Relaxed point defects in SrZn2As2 (Pnma)

Each is one defect in a periodic cell, named by the atoms that it adds and removes. Nearby atoms may have rearranged, and its site needn't be the most stable one. Unless it was free, the lattice is the bulk crystal's, which may come from another functional.

One interstitial Sr atom (As24Sr13Zn24, charge +1, atomic moments summing to 0.5 μB), loosely relaxed in r2SCAN:
61
Lattice="-9.9152 0 0 0 0 -10.7067 0 -12.4056 0" pbc="T T T"
As -6.498 -11.252 -10.423
As -6.513 -7.266 -10.422
Zn -8.825 -3.081 -10.449
Zn -8.97 -11.235 -10.252
Zn -8.969 -7.385 -10.241
Zn -5.481 -9.255 -9.446
Zn -6.646 -5.143 -9.291
Zn -6.478 -0.953 -9.304
Sr -1.436 -3.073 -9.012
As -9.72 -9.318 -8.861
As -9.384 -5.25 -8.941
Sr -4.354 -3.204 -8.915
As -9.278 -0.97 -8.93
Sr -2.578 -11.369 -8.74
Sr -2.587 -7.243 -8.711
Sr -7.504 -11.23 -7.224
Sr -7.509 -7.311 -7.234
As -4.98 -0.978 -7.159
As -4.772 -9.294 -7.085
Sr -7.617 -3.122 -7.088
As -4.939 -5.324 -7.046
Zn -0.489 -5.221 -6.592
Zn -0.471 -0.979 -6.595
Zn -0.602 -9.314 -6.517
As -1.623 -3.101 -5.924
Zn -4.123 -11.361 -5.846
Zn -4.055 -7.258 -5.75
Zn -4.112 -3.184 -5.814
As -1.635 -11.401 -5.731
As -1.589 -7.237 -5.706
As -8.342 -9.298 -4.971
As -8.374 -5.196 -4.959
As -8.382 -0.997 -4.977
Zn -5.859 -5.236 -4.751
Zn -5.876 -1.022 -4.814
Zn -5.86 -9.311 -4.75
Zn -9.434 -11.338 -4.176
Zn -9.429 -7.259 -4.164
Zn -9.415 -3.099 -4.213
As -5.128 -11.398 -3.494
As -5.155 -3.096 -3.546
As -5.141 -7.254 -3.444
Sr -2.449 -5.182 -3.438
Sr -2.451 -1.035 -3.434
Sr -2.492 -9.315 -3.348
Sr -7.424 -9.269 -1.966
Sr -7.446 -5.224 -2.004
Sr -7.448 -0.871 -2.041
As -0.232 -3.103 -1.865
As -0.206 -11.283 -1.825
As -0.201 -7.299 -1.814
Zn -4.185 -3.101 -1.306
Zn -4.349 -11.455 -1.097
Zn -4.357 -7.176 -1.078
Zn -0.782 -0.945 -0.657
Zn -0.81 -5.252 -0.626
Zn -0.95 -9.295 -0.457
As -3.379 -9.314 -0.293
As -3.217 -5.14 -0.276
As -3.19 -1.086 -0.244
As -6.481 -2.992 -0.007

One interstitial Zn atom (As24Sr12Zn25, charge +2), loosely relaxed in r2SCAN:
61
Lattice="-9.9152 0 0 0 0 -10.7067 0 -12.4056 0" pbc="T T T"
As -6.451 -11.375 -10.385
As -6.492 -7.233 -10.36
As -6.451 -3.092 -10.386
Zn -9.012 -11.27 -10.237
Zn -8.952 -7.241 -10.186
Zn -9.011 -3.216 -10.232
Zn -7.517 -1.032 -9.625
Zn -5.414 -9.25 -9.453
Zn -5.414 -5.219 -9.455
Zn -5.053 -1.027 -9.471
As -9.639 -9.298 -8.893
As -9.639 -5.197 -8.896
As -9.729 -1.053 -8.854
Sr -2.381 -11.318 -8.715
Sr -2.4 -7.251 -8.744
Sr -2.389 -3.184 -8.716
Sr -7.382 -7.239 -7.281
Sr -7.355 -11.263 -7.188
Sr -7.35 -3.207 -7.193
As -4.672 -9.314 -7.122
As -4.673 -5.163 -7.123
As -4.628 -1.035 -7.107
Zn -0.444 -9.298 -6.51
Zn -0.439 -5.172 -6.516
Zn -0.466 -1.031 -6.416
Zn -3.984 -7.234 -5.871
Zn -3.969 -11.364 -5.843
Zn -3.968 -3.111 -5.843
As -1.505 -11.354 -5.67
As -1.516 -7.234 -5.703
As -1.506 -3.116 -5.675
As -8.263 -9.281 -4.976
As -8.263 -5.191 -4.979
As -8.256 -1.033 -5.046
Zn -5.793 -9.283 -4.803
Zn -5.792 -5.188 -4.806
Zn -5.782 -1.034 -4.846
Zn -9.296 -11.364 -4.168
Zn -9.299 -3.11 -4.171
Zn -9.362 -7.235 -4.15
As -5.116 -3.093 -3.552
As -5.115 -11.375 -3.549
As -5.087 -7.233 -3.547
Sr -2.42 -9.288 -3.4
Sr -2.416 -5.177 -3.399
Sr -2.407 -1.029 -3.435
Sr -7.34 -1.024 -2.13
Sr -7.389 -9.256 -1.957
Sr -7.387 -5.19 -1.959
As -0.162 -11.353 -1.814
As -0.194 -7.231 -1.776
As -0.163 -3.112 -1.816
Zn -4.28 -11.403 -1.23
Zn -4.373 -7.242 -1.184
Zn -4.283 -3.077 -1.232
Zn -0.752 -1.033 -0.58
Zn -0.891 -9.294 -0.518
Zn -0.894 -5.175 -0.515
As -3.364 -9.318 -0.31
As -3.367 -5.166 -0.315
As -3.214 -1.04 -0.349

One interstitial Zn atom (As24Sr12Zn25, charge +1, atomic moments summing to 0.5 μB), loosely relaxed in r2SCAN:
61
Lattice="-9.9152 0 0 0 0 -10.7067 0 -12.4056 0" pbc="T T T"
As -6.498 -11.361 -10.42
As -6.482 -7.229 -10.354
As -6.504 -3.105 -10.427
Zn -9.017 -11.298 -10.242
Zn -8.949 -7.242 -10.184
Zn -9.024 -3.184 -10.24
Zn -5.437 -9.286 -9.467
Zn -5.437 -5.173 -9.471
Zn -7.543 -1.032 -9.442
Zn -5.144 -1.029 -9.368
As -9.638 -9.299 -8.901
As -9.634 -5.194 -8.897
As -9.859 -1.056 -8.931
Sr -2.399 -11.338 -8.721
Sr -2.405 -7.247 -8.744
Sr -2.409 -3.163 -8.717
Sr -7.377 -7.239 -7.291
Sr -7.272 -11.328 -7.208
Sr -7.29 -3.155 -7.219
As -4.658 -9.305 -7.132
As -4.659 -5.169 -7.133
As -4.457 -1.033 -7.06
Zn -0.433 -9.294 -6.525
Zn -0.435 -5.173 -6.526
Zn -0.424 -1.032 -6.47
Zn -3.981 -7.234 -5.863
Zn -3.911 -11.319 -5.819
Zn -3.917 -3.151 -5.819
As -1.458 -11.353 -5.67
As -1.513 -7.234 -5.703
As -1.462 -3.118 -5.669
As -8.225 -1.038 -5.051
As -8.251 -9.279 -4.989
As -8.249 -5.194 -4.989
Zn -5.735 -1.038 -4.868
Zn -5.787 -9.271 -4.811
Zn -5.786 -5.207 -4.811
Zn -9.275 -11.368 -4.169
Zn -9.357 -7.235 -4.156
Zn -9.283 -3.11 -4.169
As -5.107 -11.364 -3.569
As -5.11 -3.111 -3.566
As -5.071 -7.237 -3.531
Sr -2.399 -9.293 -3.391
Sr -2.399 -5.17 -3.39
Sr -2.421 -1.029 -3.446
Sr -7.337 -1.026 -2.084
Sr -7.394 -9.253 -1.963
Sr -7.401 -5.193 -1.962
As -0.186 -11.36 -1.822
As -0.196 -7.23 -1.779
As -0.194 -3.105 -1.824
Zn -4.342 -11.385 -1.232
Zn -4.356 -7.24 -1.167
Zn -4.34 -3.088 -1.23
Zn -0.862 -1.033 -0.593
Zn -0.888 -9.3 -0.51
Zn -0.89 -5.171 -0.502
As -3.33 -1.035 -0.358
As -3.363 -9.325 -0.308
As -3.364 -5.157 -0.31

As in place of one Sr atom (As25Sr11Zn24, charge +1), relaxed in r2SCAN:
60
Lattice="-9.9152 0 0 0 0 -10.7067 0 -12.4056 0" pbc="T T T"
As -6.6 -7.186 -10.419
As -6.578 -3.1 -10.389
As -6.527 -11.349 -10.252
Zn -9.069 -7.238 -10.189
Zn -9.055 -3.103 -10.186
Zn -8.974 -11.373 -9.962
Zn -5.424 -9.166 -9.668
Zn -5.382 -1.118 -9.651
Zn -5.52 -5.16 -9.543
As -9.749 -9.283 -8.925
As -9.725 -5.172 -8.914
As -9.728 -1.072 -8.908
Sr -2.397 -11.373 -8.763
Sr -2.446 -7.232 -8.795
Sr -2.452 -3.14 -8.785
As -6.465 -11.436 -7.733
Sr -7.524 -7.328 -7.325
Sr -7.523 -3.013 -7.314
As -4.833 -9.472 -7.202
As -4.829 -5.188 -7.175
As -4.743 -0.926 -7.179
Zn -0.617 -5.168 -6.553
Zn -0.467 -9.329 -6.541
Zn -0.479 -1.021 -6.539
Zn -4.084 -7.156 -5.817
Zn -4.109 -3.19 -5.811
Zn -3.952 -11.37 -5.73
As -1.543 -11.374 -5.673
As -1.65 -7.278 -5.75
As -1.666 -3.069 -5.732
As -8.444 -5.159 -5.052
As -8.352 -9.304 -5.007
As -8.347 -1.02 -5.021
Zn -5.967 -5.174 -4.856
Zn -5.908 -9.321 -4.829
Zn -5.901 -1.032 -4.813
Zn -9.356 -11.37 -4.155
Zn -9.366 -7.26 -4.167
Zn -9.364 -3.065 -4.165
As -5.225 -7.224 -3.591
As -5.234 -3.119 -3.567
As -5.211 -11.377 -3.501
Sr -2.417 -9.278 -3.412
Sr -2.438 -5.171 -3.404
Sr -2.41 -1.054 -3.403
Sr -7.537 -9.248 -1.958
Sr -7.511 -5.141 -1.985
Sr -7.518 -1.035 -1.946
As -0.259 -7.209 -1.828
As -0.247 -3.095 -1.818
As -0.156 -11.355 -1.746
Zn -4.291 -11.376 -1.212
Zn -4.444 -7.233 -1.249
Zn -4.432 -3.129 -1.226
Zn -0.893 -9.285 -0.522
Zn -0.926 -5.161 -0.521
Zn -0.876 -1.028 -0.507
As -3.36 -9.283 -0.375
As -3.4 -5.186 -0.359
As -3.345 -1.067 -0.373

As in place of one Sr atom (As25Sr11Zn24, charge -1), loosely relaxed in r2SCAN:
60
Lattice="-9.9152 0 0 0 0 -10.7067 0 -12.4056 0" pbc="T T T"
As -6.575 -7.196 -10.391
As -6.548 -3.054 -10.379
As -6.539 -11.338 -10.303
Zn -9.068 -7.304 -10.228
Zn -9.021 -3.14 -10.179
Zn -8.933 -11.418 -9.871
Zn -5.575 -9.237 -9.475
Zn -5.519 -5.124 -9.532
Zn -5.519 -0.978 -9.45
As -9.86 -9.318 -8.958
As -9.73 -5.22 -8.922
As -9.777 -1.114 -8.925
Sr -2.473 -11.463 -8.776
Sr -2.511 -7.262 -8.788
Sr -2.475 -3.129 -8.757
As -7.09 -10.11 -7.353
Sr -7.537 -7.096 -7.381
Sr -7.45 -2.922 -7.318
As -4.756 -5.202 -7.176
As -4.669 -1.133 -7.151
As -4.622 -9.436 -7.076
Zn -0.576 -9.358 -6.563
Zn -0.554 -5.214 -6.537
Zn -0.442 -1.056 -6.527
Zn -4 -11.519 -5.856
Zn -4.106 -7.249 -5.882
Zn -4.01 -3.16 -5.881
As -1.556 -11.43 -5.696
As -1.628 -7.293 -5.706
As -1.55 -3.145 -5.681
As -8.27 -9.352 -5.1
As -8.32 -5.127 -5.042
As -8.332 -1.062 -4.978
Zn -5.89 -1.028 -4.907
Zn -5.859 -5.166 -4.841
Zn -5.793 -9.369 -4.738
Zn -9.32 -7.229 -4.267
Zn -9.371 -11.4 -4.213
Zn -9.365 -3.096 -4.118
As -5.157 -3.107 -3.567
As -5.148 -11.435 -3.541
As -5.183 -7.242 -3.545
Sr -2.471 -9.364 -3.425
Sr -2.485 -5.193 -3.416
Sr -2.442 -1.074 -3.404
Sr -7.448 -5.141 -1.969
Sr -7.457 -9.339 -1.922
As -0.223 -7.29 -1.891
Sr -7.459 -1.003 -1.946
As -0.161 -11.385 -1.805
As -0.242 -3.141 -1.778
Zn -4.471 -11.409 -1.178
Zn -4.426 -7.279 -1.194
Zn -4.417 -3.135 -1.205
Zn -0.962 -9.37 -0.582
Zn -0.909 -5.227 -0.539
Zn -0.916 -1.039 -0.529
As -3.396 -1.072 -0.351
As -3.419 -9.348 -0.345
As -3.382 -5.215 -0.344

As in place of one Sr atom (As25Sr11Zn24, charge -3), loosely relaxed in r2SCAN:
60
Lattice="-9.9152 0 0 0 0 -10.7067 0 -12.4056 0" pbc="T T T"
As -6.564 -7.25 -10.355
As -6.57 -3.062 -10.348
Zn -9.034 -7.239 -10.17
Zn -9.043 -3.098 -10.17
Zn -5.571 -5.16 -9.483
Zn -5.379 -9.22 -9.385
Zn -5.391 -1.081 -9.377
Zn -8.703 -11.368 -9.209
As -9.866 -9.261 -8.955
As -9.682 -5.174 -8.864
As -9.86 -1.076 -8.948
Sr -2.553 -11.38 -8.769
As -6.332 -11.339 -8.72
Sr -2.478 -7.246 -8.686
Sr -2.487 -3.112 -8.686
Sr -7.394 -7.422 -7.313
Sr -7.416 -2.953 -7.313
As -4.698 -5.177 -7.15
As -4.53 -9.118 -6.997
As -4.539 -1.225 -7.004
Zn -0.522 -9.297 -6.547
Zn -0.454 -5.165 -6.486
Zn -0.529 -1.039 -6.55
Zn -4.067 -11.374 -5.919
As -1.597 -11.371 -5.791
Zn -3.945 -7.133 -5.74
Zn -3.969 -3.214 -5.744
As -1.503 -7.19 -5.613
As -1.525 -3.144 -5.619
As -8.367 -9.303 -5.057
As -8.381 -1.064 -5.061
As -8.221 -5.175 -5.03
Zn -5.906 -9.342 -4.902
Zn -5.92 -1.008 -4.908
Zn -5.788 -5.166 -4.82
Zn -9.427 -11.38 -4.224
Zn -9.339 -7.212 -4.165
Zn -9.365 -3.152 -4.165
As -5.177 -11.374 -3.643
Sr -2.547 -9.369 -3.485
As -5.178 -7.23 -3.503
As -5.186 -3.094 -3.49
Sr -2.554 -0.961 -3.48
Sr -2.449 -5.163 -3.318
Sr -7.598 -9.128 -2.084
Sr -7.623 -1.199 -2.1
As -0.49 -11.367 -1.975
Sr -7.399 -5.152 -1.946
As -0.267 -7.204 -1.784
As -0.278 -3.121 -1.778
Zn -4.639 -11.371 -1.21
Zn -4.421 -7.237 -1.162
Zn -4.419 -3.102 -1.15
Zn -0.966 -9.391 -0.572
Zn -0.967 -0.934 -0.561
Zn -0.909 -5.167 -0.451
As -6.964 -11.377 -0.394
As -3.458 -9.338 -0.349
As -3.385 -5.175 -0.261
As -3.461 -0.998 -0.341

As in place of one Sr atom (As25Sr11Zn24, charge -5), loosely relaxed in r2SCAN:
60
Lattice="-9.9152 0 0 0 0 -10.7067 0 -12.4056 0" pbc="T T T"
As -6.527 -11.332 -10.441
As -6.573 -7.237 -10.424
As -6.563 -3.047 -10.408
Zn -9.038 -7.238 -10.191
Zn -9.041 -3.103 -10.153
Zn -5.446 -9.323 -9.556
Zn -5.614 -5.145 -9.499
Zn -5.442 -0.931 -9.517
As -9.831 -9.235 -8.955
As -9.859 -1.066 -8.96
Sr -2.399 -11.363 -8.861
Zn -8.486 -11.305 -8.939
As -9.652 -5.177 -8.823
Sr -2.468 -7.256 -8.708
Sr -2.424 -3.073 -8.729
Sr -7.434 -2.669 -7.351
Sr -7.423 -7.305 -7.321
As -4.588 -9.205 -7.245
As -4.768 -5.188 -7.17
As -4.504 -1.164 -7.224
As -7.595 -11.784 -6.802
Zn -0.474 -9.243 -6.512
Zn -0.48 -5.17 -6.464
Zn -0.414 -1.033 -6.467
Zn -4.054 -11.394 -6.037
As -1.606 -11.352 -5.842
Zn -4.087 -7.23 -5.811
Zn -4.002 -3.175 -5.85
Zn -6.344 -10.073 -5.691
As -1.61 -7.182 -5.619
As -1.552 -3.148 -5.588
As -8.219 -5.128 -5.087
Zn -6.075 -0.815 -5.08
As -8.429 -9.052 -4.952
Zn -5.768 -5.132 -4.775
Zn -9.205 -11.41 -4.697
As -8.485 -1.396 -4.713
Zn -9.37 -7.031 -4.077
Zn -9.468 -3.389 -3.907
As -5.165 -11.328 -3.681
As -5.157 -3.01 -3.566
Sr -2.475 -9.343 -3.501
As -5.17 -7.225 -3.526
Sr -2.457 -0.955 -3.519
Sr -2.536 -5.172 -3.295
Sr -7.365 -9.326 -2.117
As -0.189 -11.358 -2.045
Sr -7.36 -5.132 -1.983
Sr -7.498 -0.947 -1.918
As -0.272 -7.171 -1.761
As -0.365 -3.177 -1.648
Zn -4.485 -11.347 -1.274
Zn -4.367 -7.209 -1.219
Zn -4.373 -3.088 -1.233
Zn -0.826 -9.432 -0.627
Zn -0.884 -0.88 -0.611
As -3.333 -9.302 -0.427
Zn -0.962 -5.204 -0.357
As -3.375 -0.994 -0.435
As -3.434 -5.157 -0.207

As in place of one Sr atom (As25Sr11Zn24, charge -2, atomic moments summing to 0.5 μB), relaxed in r2SCAN:
60
Lattice="-9.9152 0 0 0 0 -10.7067 0 -12.4056 0" pbc="T T T"
As -6.561 -11.435 -10.53
As -6.612 -7.192 -10.43
As -6.561 -3.066 -10.381
Zn -9.089 -7.261 -10.198
Zn -9.03 -3.123 -10.187
Zn -8.893 -11.421 -9.869
Zn -5.77 -9.314 -9.547
Zn -5.562 -5.149 -9.524
Zn -5.536 -0.967 -9.468
As -9.828 -9.321 -8.963
As -9.729 -5.19 -8.893
As -9.771 -1.107 -8.916
Sr -2.459 -11.44 -8.764
Sr -2.517 -7.293 -8.774
Sr -2.485 -3.117 -8.747
As -6.737 -10.165 -7.44
Sr -7.537 -7.222 -7.352
Sr -7.444 -2.947 -7.322
As -4.771 -5.211 -7.171
As -4.643 -1.114 -7.179
As -4.393 -9.395 -7.045
Zn -0.465 -9.375 -6.545
Zn -0.549 -5.217 -6.52
Zn -0.442 -1.086 -6.523
Zn -4.035 -3.152 -5.889
Zn -3.961 -11.508 -5.818
Zn -4.063 -7.227 -5.819
As -1.513 -11.453 -5.695
As -1.594 -7.297 -5.693
As -1.571 -3.155 -5.672
As -8.361 -9.251 -4.964
As -8.321 -5.141 -5.036
As -8.321 -1.042 -5.003
Zn -5.872 -1.028 -4.943
Zn -5.859 -9.38 -4.832
Zn -5.86 -5.173 -4.826
Zn -9.367 -11.376 -4.18
Zn -9.378 -7.198 -4.145
Zn -9.345 -3.092 -4.15
As -5.167 -11.427 -3.586
As -5.155 -3.102 -3.563
As -5.199 -7.254 -3.539
Sr -2.475 -9.373 -3.446
Sr -2.484 -5.193 -3.388
Sr -2.432 -1.062 -3.403
Sr -7.467 -5.145 -1.977
Sr -7.475 -1.03 -2.007
Sr -7.541 -9.328 -1.95
As -0.225 -11.385 -1.797
As -0.3 -7.237 -1.807
As -0.246 -3.131 -1.795
Zn -4.424 -11.423 -1.253
Zn -4.428 -7.268 -1.193
Zn -4.422 -3.113 -1.191
Zn -1.005 -9.361 -0.542
Zn -0.943 -5.184 -0.494
Zn -0.909 -1.034 -0.524
As -3.468 -9.352 -0.333
As -3.41 -5.193 -0.311
As -3.38 -1.062 -0.345

As in place of one Sr atom (As25Sr11Zn24, charge -4, atomic moments summing to 0.5 μB), loosely relaxed in r2SCAN:
60
Lattice="-9.9152 0 0 0 0 -10.7067 0 -12.4056 0" pbc="T T T"
As -6.567 -11.255 -10.448
As -6.528 -7.166 -10.389
As -6.543 -2.913 -10.296
Zn -8.995 -7.218 -10.18
Zn -9.024 -3.089 -10.173
Zn -5.443 -9.29 -9.548
Zn -5.562 -5.05 -9.505
Zn -8.711 -11.264 -9.063
As -9.912 -9.18 -8.975
As -0.023 -1.086 -9.018
Zn -5.938 -0.738 -9.015
Sr -2.482 -11.391 -8.863
As -9.66 -5.166 -8.851
Sr -2.482 -3.067 -8.774
Sr -2.514 -7.242 -8.733
Sr -7.381 -7.32 -7.298
Sr -7.479 -2.929 -7.289
As -7.414 -11.987 -7.209
As -4.62 -9.258 -7.218
As -4.747 -5.203 -7.157
As -4.394 -1.196 -7.122
Zn -0.539 -1.071 -6.595
Zn -0.467 -9.263 -6.535
Zn -0.478 -5.191 -6.481
Zn -3.991 -11.423 -5.957
As -1.556 -11.369 -5.811
Zn -6.397 -10.305 -5.807
Zn -4.078 -7.281 -5.816
Zn -3.964 -3.237 -5.819
As -1.593 -7.21 -5.642
As -1.504 -3.153 -5.605
As -8.396 -9.185 -5.023
As -8.226 -5.121 -5.03
As -8.328 -1.022 -5.013
Zn -5.791 -1.06 -4.889
Zn -5.774 -5.189 -4.768
Zn -9.44 -11.305 -4.257
Zn -9.347 -7.115 -4.133
Zn -9.307 -3.11 -4.093
As -5.176 -11.359 -3.68
Sr -2.558 -9.337 -3.498
As -5.162 -7.253 -3.543
As -5.131 -3.103 -3.504
Sr -2.476 -0.986 -3.485
Sr -2.467 -5.177 -3.33
Sr -7.328 -9.276 -2.116
As -0.144 -11.347 -1.906
Sr -7.382 -5.082 -1.941
Sr -7.469 -0.913 -1.945
As -0.207 -7.192 -1.787
As -0.211 -3.123 -1.766
Zn -4.506 -11.378 -1.254
Zn -4.375 -7.182 -1.237
Zn -4.418 -3.031 -1.121
Zn -0.943 -0.952 -0.66
Zn -0.887 -9.372 -0.634
As -3.372 -9.297 -0.452
Zn -0.893 -5.158 -0.448
As -3.375 -0.975 -0.421
As -3.375 -5.142 -0.268

As in place of one Zn atom (As25Sr12Zn23, charge +1), relaxed in r2SCAN:
60
Lattice="-9.9152 0 0 0 0 -10.7067 0 -12.4056 0" pbc="T T T"
As -6.538 -11.361 -10.379
As -6.537 -7.219 -10.387
As -6.536 -3.096 -10.388
Zn -9.011 -7.232 -10.194
Zn -9.01 -3.106 -10.194
Zn -9.007 -11.374 -10.11
Zn -5.498 -9.293 -9.53
Zn -5.481 -5.16 -9.53
Zn -5.498 -1.027 -9.532
As -9.661 -9.297 -8.877
As -9.685 -5.175 -8.906
As -9.66 -1.051 -8.875
Sr -2.463 -11.383 -8.816
Sr -2.477 -7.235 -8.751
Sr -2.468 -3.122 -8.752
Sr -7.415 -7.203 -7.355
Sr -7.414 -3.148 -7.355
Sr -7.386 -11.379 -7.34
As -4.746 -9.293 -7.161
As -4.741 -5.167 -7.154
As -4.747 -1.041 -7.164
Zn -0.577 -9.277 -6.555
Zn -0.58 -1.051 -6.554
Zn -0.543 -5.166 -6.543
Zn -4.141 -11.372 -5.918
Zn -4.06 -7.232 -5.876
Zn -4.057 -3.101 -5.874
As -1.655 -11.364 -5.771
As -1.595 -7.227 -5.688
As -1.593 -3.105 -5.684
As -8.281 -1.097 -5.068
As -8.284 -9.273 -5.049
As -8.331 -5.179 -5.018
Zn -5.818 -9.311 -4.82
Zn -5.861 -5.17 -4.825
Zn -5.819 -1.036 -4.823
As -9.429 -11.389 -4.211
Zn -9.421 -7.231 -4.171
Zn -9.415 -3.125 -4.166
As -5.164 -11.375 -3.546
As -5.175 -7.239 -3.55
As -5.174 -3.101 -3.546
Sr -2.512 -9.289 -3.386
Sr -2.487 -5.164 -3.391
Sr -2.508 -1.046 -3.39
Sr -7.451 -5.148 -1.952
Sr -7.41 -9.278 -1.92
Sr -7.412 -1.028 -1.927
As -0.228 -7.23 -1.805
As -0.227 -3.079 -1.803
As -0.215 -11.346 -1.697
Zn -4.401 -11.378 -1.181
Zn -4.41 -7.235 -1.189
Zn -4.41 -3.115 -1.184
Zn -0.906 -9.253 -0.461
Zn -0.896 -5.163 -0.522
Zn -0.902 -1.046 -0.469
As -3.375 -9.303 -0.327
As -3.363 -5.177 -0.329
As -3.369 -1.048 -0.331

Sr in place of one As atom (As23Sr13Zn24, charge +1, atomic moments summing to 0.9 μB), loosely relaxed in r2SCAN:
60
Lattice="-9.9152 0 0 0 0 -10.7067 0 -12.4056 0" pbc="T T T"
As -6.72 -11.371 -10.493
As -6.56 -7.221 -10.405
As -6.562 -3.114 -10.406
Zn -9.026 -7.22 -10.165
Zn -9.027 -3.149 -10.152
Zn -9.093 -11.378 -10.035
Zn -5.558 -0.968 -9.654
Zn -5.57 -9.367 -9.644
Zn -5.531 -5.165 -9.521
As -9.738 -5.187 -8.958
As -9.761 -9.286 -8.877
As -9.759 -1.075 -8.873
Sr -2.554 -7.24 -8.787
Sr -2.55 -3.123 -8.788
Sr -2.669 -11.384 -8.623
Sr -7.379 -11.38 -7.289
As -4.793 -9.334 -7.254
Sr -7.412 -7.277 -7.314
Sr -7.402 -3.069 -7.305
As -4.794 -1.009 -7.27
As -4.759 -5.171 -7.166
Zn -0.508 -5.167 -6.601
Zn -0.61 -9.318 -6.529
Zn -0.609 -0.995 -6.522
Zn -4.118 -7.288 -5.941
Zn -4.112 -3.042 -5.948
As -1.614 -7.195 -5.77
As -1.606 -3.132 -5.773
Zn -4.295 -11.376 -5.588
As -1.735 -11.363 -5.649
As -8.336 -5.169 -5.052
As -8.321 -9.335 -4.999
As -8.311 -1 -4.983
Zn -5.791 -9.438 -4.83
Zn -5.866 -5.166 -4.848
Zn -5.777 -0.903 -4.842
Zn -9.494 -11.372 -4.258
Zn -9.418 -7.224 -4.25
Zn -9.416 -3.112 -4.251
As -5.214 -7.274 -3.607
As -5.203 -3.051 -3.607
Sr -2.341 -9.129 -3.507
Sr -2.571 -5.159 -3.463
Sr -2.327 -1.199 -3.506
Sr -5.088 -11.379 -2.349
Sr -7.449 -5.161 -1.991
Sr -7.763 -9.062 -1.918
Sr -7.772 -1.263 -1.892
As -0.11 -11.359 -1.775
As -0.281 -7.176 -1.845
As -0.286 -3.148 -1.842
Zn -2.434 -11.372 -1.313
Zn -4.474 -7.239 -1.268
Zn -4.474 -3.112 -1.266
Zn -0.989 -5.169 -0.529
As -3.415 -9.321 -0.376
Zn -0.926 -9.191 -0.443
As -3.445 -5.176 -0.374
Zn -0.933 -1.145 -0.428
As -3.418 -1.028 -0.388

Sr in place of one As atom (As23Sr13Zn24, charge +3), relaxed in r2SCAN:
60
Lattice="-9.9152 0 0 0 0 -10.7067 0 -12.4056 0" pbc="T T T"
As -6.578 -11.367 -10.645
As -6.567 -7.162 -10.34
As -6.558 -3.17 -10.348
Zn -9.054 -11.374 -10.189
Zn -9.054 -7.172 -10.133
Zn -9.047 -3.178 -10.122
Zn -5.543 -1.039 -9.653
Zn -5.553 -9.29 -9.621
Zn -5.438 -5.166 -9.463
As -9.643 -9.314 -8.895
As -9.741 -5.177 -8.885
As -9.643 -1.039 -8.893
Sr -2.426 -7.216 -8.771
Sr -2.428 -3.121 -8.779
Sr -2.388 -11.375 -8.658
Sr -7.341 -11.378 -7.378
As -4.61 -9.331 -7.322
Sr -7.438 -7.215 -7.313
Sr -7.439 -3.132 -7.315
As -4.616 -1.009 -7.346
As -4.683 -5.173 -7.125
Zn -0.477 -9.356 -6.509
Zn -0.478 -5.17 -6.507
Zn -0.472 -0.976 -6.498
Zn -3.956 -7.23 -5.939
Zn -3.953 -3.108 -5.945
Zn -4.199 -11.375 -5.7
As -1.614 -11.369 -5.652
As -1.486 -7.259 -5.723
As -1.485 -3.081 -5.729
Zn -5.678 -1.225 -5.174
Zn -5.674 -9.136 -5.133
As -8.287 -5.168 -4.998
As -8.156 -9.337 -4.926
As -8.16 -1.01 -4.921
Zn -5.833 -5.168 -4.848
Zn -9.434 -11.372 -4.235
Zn -9.35 -7.23 -4.172
Zn -9.356 -3.114 -4.171
As -5.099 -7.278 -3.589
As -5.104 -3.046 -3.598
Sr -2.365 -9.23 -3.421
Sr -2.461 -5.169 -3.429
Sr -2.354 -1.113 -3.432
Sr -6.284 -11.41 -3.26
Sr -7.444 -5.169 -1.967
As -0.227 -11.362 -1.824
As -0.299 -7.183 -1.798
As -0.306 -3.145 -1.795
Sr -7.773 -8.956 -1.724
Sr -7.803 -1.377 -1.697
Zn -4.479 -7.213 -1.197
Zn -4.477 -3.113 -1.21
Zn -4.214 -11.355 -0.74
Zn -0.903 -9.304 -0.489
Zn -0.973 -5.17 -0.485
Zn -0.906 -1.028 -0.491
As -3.347 -9.233 -0.373
As -3.427 -5.163 -0.355
As -3.346 -1.079 -0.4

Sr in place of one As atom (As23Sr13Zn24, charge +5), loosely relaxed in r2SCAN:
60
Lattice="-9.9152 0 0 0 0 -10.7067 0 -12.4056 0" pbc="T T T"
As -6.581 -7.333 -10.48
As -6.581 -3.11 -10.445
Zn -9.028 -7.214 -10.213
Zn -9.028 -3.13 -10.208
Zn -9.317 -11.391 -10.126
Zn -5.492 -5.217 -9.583
Zn -5.289 -1.518 -9.288
Zn -5.18 -8.742 -9.216
As -9.667 -5.172 -8.956
As -9.59 -9.328 -8.92
As -9.617 -1.036 -8.908
Sr -2.333 -7.097 -8.772
Sr -2.382 -3.21 -8.786
Sr -2.531 -11.385 -8.581
Sr -7.494 -7.227 -7.277
Sr -7.492 -3.146 -7.277
Sr -7.544 -11.393 -7.154
As -4.799 -5.186 -7.218
As -4.801 -0.972 -7.074
As -4.815 -9.391 -7.026
Zn -0.567 -9.31 -6.574
Zn -0.486 -5.162 -6.58
Zn -0.556 -1.006 -6.544
Zn -4.101 -7.202 -5.94
Zn -4.095 -3.158 -5.949
As -1.605 -7.209 -5.8
As -1.604 -3.106 -5.804
Zn -4.086 -11.385 -5.728
As -1.619 -11.36 -5.645
As -8.407 -9.328 -5.015
As -8.385 -5.18 -5.007
As -8.39 -1.034 -4.997
Zn -5.913 -5.177 -4.89
Zn -5.909 -1.035 -4.761
Zn -5.924 -9.36 -4.701
Zn -9.489 -11.385 -4.175
Zn -9.504 -7.216 -4.242
Zn -9.506 -3.14 -4.233
As -5.22 -7.229 -3.625
As -5.2 -3.121 -3.621
Sr -2.508 -9.112 -3.534
Sr -2.543 -5.156 -3.451
Sr -2.501 -1.211 -3.523
As -5.098 -11.39 -3.322
Sr -7.808 -9.032 -2.139
Sr -7.705 -1.343 -2.124
Sr -7.473 -5.172 -2.011
As -0.302 -11.366 -1.77
As -0.325 -7.188 -1.826
As -0.324 -3.122 -1.816
Zn -2.901 -11.355 -1.371
Zn -4.473 -7.176 -1.298
Zn -4.477 -3.121 -1.275
Zn -0.931 -9.197 -0.46
Zn -0.978 -5.159 -0.533
Zn -0.957 -1.124 -0.455
As -3.437 -5.153 -0.376
Sr -5.698 -11.236 -0.262
As -3.412 -9.213 -0.239
As -3.471 -1.056 -0.245
